Relaxed structures: Immm Na2PtO2(001) on C2/m Ga2O3(100)

4 cells of Na2PtO2(001) on 3 of Ga2O3(100), with [100] along [010]; the film is strained by −3.1% and −4.0% in the plane and +3.1% along its normal. The learned potential PET-MAD placed the film on the substrate, for up to three pairs of terminations. DFT then relaxed up to 6 Å on each side of the interface, with the rest of the substrate held and the rest of the film rigid, and the same atoms of each slab alone.

The interface (48 Ga, 32 Na, 104 O and 16 Pt atoms), relaxed in r2SCAN+rVV10:
200
Lattice="3.0397 0 0 0 17.4209 0 0 0 56" pbc="T T F"
O 1.518 1.219 7.218
O 1.52 4.522 7.236
O 1.518 7.026 7.218
O 1.52 10.329 7.236
O 1.518 12.833 7.218
O 1.52 16.136 7.236
Ga 3.038 5.777 7.495
Ga 3.038 11.584 7.495
Ga 3.038 17.391 7.495
Ga 1.519 2.866 8.096
Ga 1.519 8.673 8.096
Ga 1.519 14.48 8.096
O 3.039 2.854 9.158
O 3.039 8.661 9.158
O 3.039 14.468 9.158
O 0 5.8 9.386
O 0 11.607 9.386
O 0 17.414 9.386
Ga 1.52 5.769 10.4
Ga 1.52 11.575 10.4
Ga 1.52 17.382 10.4
Ga 3.038 2.958 11.106
Ga 3.038 8.765 11.106
Ga 3.038 14.572 11.106
O 1.518 4.153 11.241
O 1.518 9.96 11.241
O 1.518 15.767 11.241
O 1.519 1.573 11.311
O 1.519 7.38 11.311
O 1.519 13.187 11.311
O 0 2.749 13.13
O 0 8.556 13.13
O 0 14.363 13.13
O 0 0.141 13.218
O 0 5.948 13.218
O 0 11.755 13.218
Ga 1.52 1.353 13.298
Ga 1.52 7.16 13.298
Ga 1.52 12.967 13.298
Ga 0 4.341 14.105
Ga 0 10.148 14.105
Ga 0 15.955 14.105
O 1.52 4.299 15.144
O 1.52 10.106 15.144
O 1.52 15.913 15.144
O 1.52 1.485 15.228
O 1.52 7.292 15.228
O 1.52 13.099 15.228
Ga 0 1.442 16.267
Ga 0 7.249 16.267
Ga 0 13.056 16.267
Ga 1.52 4.431 17.074
Ga 1.52 10.237 17.074
Ga 1.52 16.044 17.074
O 0 3.035 17.242
O 0 5.643 17.154
O 0 8.842 17.242
O 0 11.45 17.154
O 0 14.649 17.242
O 0 17.256 17.154
O 1.52 4.206 19.071
O 1.52 10.013 19.071
O 1.52 15.82 19.071
O 1.52 1.599 19.159
Ga 0 2.811 19.239
O 1.52 7.405 19.159
Ga 0 8.618 19.239
O 1.52 13.213 19.159
Ga 0 14.425 19.239
Ga 1.52 5.799 20.047
Ga 1.52 11.606 20.047
Ga 1.52 17.413 20.047
O 0 5.756 21.085
O 0 11.563 21.085
O 0 17.37 21.085
O 0 2.942 21.169
O 0 8.749 21.169
O 0 14.556 21.169
Ga 1.52 2.9 22.208
Ga 1.52 8.707 22.208
Ga 1.52 14.514 22.208
Ga 0 0.081 23.016
Ga 0 5.888 23.016
Ga 0 11.695 23.016
O 1.52 1.293 23.096
O 1.52 7.1 23.096
O 1.52 12.907 23.096
O 1.52 4.492 23.184
O 1.52 10.299 23.184
O 1.52 16.106 23.184
O 0 5.62 24.978
O 3.039 8.933 25.038
O 0 11.512 25.045
O 0 17.288 25.018
O 0 3.016 25.14
O 0 14.646 25.107
Ga 1.52 15.861 25.133
Ga 1.52 4.219 25.189
Ga 1.52 10.131 25.197
Ga 3.039 7.28 25.782
Ga 0 1.422 26.076
Ga 0 13.08 26.082
O 1.519 7.242 26.782
O 1.52 16.005 27.026
O 1.52 1.414 27.13
O 1.52 4.339 27.134
O 1.52 10.225 27.142
O 1.52 13.06 27.13
Ga 0 15.978 28.015
Ga 0 4.306 28.176
Ga 0 10.223 28.191
Ga 1.519 7.254 28.628
O 3.039 6.02 28.95
O 3.039 8.498 28.936
O 0 0.035 29.115
Ga 1.52 1.334 29.131
Ga 1.52 13.191 29.128
O 0 14.479 29.081
O 0 2.759 29.239
O 0 11.766 29.26
Na 1.524 15.994 30.804
O 1.52 1.12 31.108
Na 1.52 3.444 31.077
Na 3.038 7.282 31.127
Na 1.52 11.12 31.095
O 1.52 13.448 31.102
O 1.518 5.572 31.64
O 1.518 8.989 31.642
Pt 0.001 0.901 32.437
Pt 0 13.661 32.433
Pt 3.038 5.229 32.935
Pt 3.038 9.333 32.938
O 1.52 0.727 33.797
O 1.52 13.835 33.792
O 1.518 5.048 34.269
O 1.518 9.514 34.271
Na 1.516 15.991 34.3
Na 1.517 2.905 34.399
Na 1.517 11.658 34.401
Na 1.517 7.281 34.464
Na 0.001 0.729 35.697
Na 3.039 13.834 35.696
Na 3.038 5.082 35.942
Na 3.038 9.48 35.944
O 3.037 15.992 36.125
O 3.037 2.866 36.159
O 3.037 7.281 36.182
O 3.037 11.697 36.16
Pt 1.517 2.925 37.514
Pt 1.517 7.281 37.514
Pt 1.517 11.636 37.514
Pt 1.517 15.991 37.514
O 3.037 2.925 38.876
O 3.037 7.28 38.876
O 3.037 11.635 38.876
O 3.037 15.99 38.876
Na 3.037 0.747 39.217
Na 3.037 5.103 39.217
Na 3.037 9.458 39.217
Na 3.037 13.813 39.217
Na 1.517 2.925 40.631
Na 1.517 7.28 40.631
Na 1.517 11.636 40.631
Na 1.517 15.991 40.631
O 1.517 0.747 40.972
O 1.517 5.103 40.972
O 1.517 9.458 40.972
O 1.517 13.813 40.972
Pt 3.037 0.748 42.334
Pt 3.037 5.103 42.334
Pt 3.037 9.458 42.334
Pt 3.037 13.814 42.334
O 1.517 0.747 43.696
O 1.517 5.102 43.696
O 1.517 9.458 43.696
O 1.517 13.813 43.696
Na 1.524 2.925 44.064
Na 1.524 7.28 44.064
Na 1.524 11.635 44.064
Na 1.524 15.99 44.064
Na 3.034 0.749 45.446
Na 3.034 5.104 45.446
Na 3.034 9.459 45.446
Na 3.034 13.814 45.446
O 0.005 2.927 45.837
O 0.005 7.282 45.837
O 0.005 11.637 45.837
O 0.005 15.992 45.837
Pt 1.523 2.924 47.206
Pt 1.523 7.279 47.206
Pt 1.523 11.634 47.206
Pt 1.523 15.989 47.206
O 0.004 2.931 48.55
O 0.004 7.286 48.55
O 0.004 11.642 48.55
O 0.004 15.997 48.55
Na 3.034 0.754 48.766
Na 3.034 5.109 48.766
Na 3.034 9.465 48.766
Na 3.034 13.82 48.766

The strained slab of Immm Na2PtO2(001) alone (32 Na, 32 O and 16 Pt atoms), relaxed in r2SCAN+rVV10:
80
Lattice="3.0397 0 0 0 17.4209 0 0 0 32" pbc="T T F"
Na 3.038 7.288 7.043
Na 1.515 15.998 7.322
Na 1.513 3.097 7.374
Na 1.515 11.479 7.374
O 1.518 0.837 7.458
O 1.514 5.42 7.509
O 1.516 9.157 7.509
O 1.518 13.739 7.457
Pt 3.038 0.791 8.804
Pt 3.038 13.781 8.804
Pt 3.034 5.193 8.861
Pt 3.036 9.38 8.862
O 1.518 0.743 10.178
O 1.514 5.066 10.215
O 1.516 9.501 10.216
O 1.518 13.824 10.178
Na 1.513 7.284 10.549
Na 1.512 2.91 10.598
Na 1.512 11.657 10.597
Na 1.512 15.994 10.578
Na 3.039 0.744 11.95
Na 3.035 5.102 11.98
Na 3.037 9.464 11.98
Na 3.039 13.821 11.95
O 3.031 2.92 12.333
O 3.031 7.283 12.328
O 3.031 11.646 12.333
O 3.031 15.993 12.33
Pt 1.511 2.925 13.687
Pt 1.511 7.28 13.687
Pt 1.511 11.636 13.687
Pt 1.511 15.991 13.687
O 3.031 2.925 15.049
O 3.031 7.28 15.049
O 3.031 11.635 15.049
O 3.031 15.99 15.049
Na 3.031 0.747 15.39
Na 3.031 5.103 15.39
Na 3.031 9.458 15.39
Na 3.031 13.813 15.39
Na 1.511 2.925 16.804
Na 1.511 7.28 16.804
Na 1.511 11.636 16.804
Na 1.511 15.991 16.804
O 1.511 0.747 17.145
O 1.511 5.103 17.145
O 1.511 9.458 17.145
O 1.511 13.813 17.145
Pt 3.031 0.748 18.507
Pt 3.031 5.103 18.507
Pt 3.031 9.458 18.507
Pt 3.031 13.813 18.507
O 1.511 0.747 19.869
O 1.511 5.102 19.869
O 1.511 9.457 19.869
O 1.511 13.813 19.869
Na 1.518 2.924 20.237
Na 1.518 7.28 20.237
Na 1.518 11.635 20.237
Na 1.518 15.99 20.237
Na 3.028 0.748 21.619
Na 3.028 5.104 21.619
Na 3.028 9.459 21.619
Na 3.028 13.814 21.619
O 3.039 2.927 22.009
O 3.039 7.282 22.009
O 3.039 11.637 22.009
O 3.039 15.992 22.009
Pt 1.517 2.924 23.378
Pt 1.517 7.279 23.378
Pt 1.517 11.634 23.378
Pt 1.517 15.989 23.378
O 3.038 2.931 24.723
O 3.038 7.286 24.723
O 3.038 11.641 24.723
O 3.038 15.997 24.723
Na 3.028 0.754 24.939
Na 3.028 5.109 24.939
Na 3.028 9.464 24.939
Na 3.028 13.82 24.939
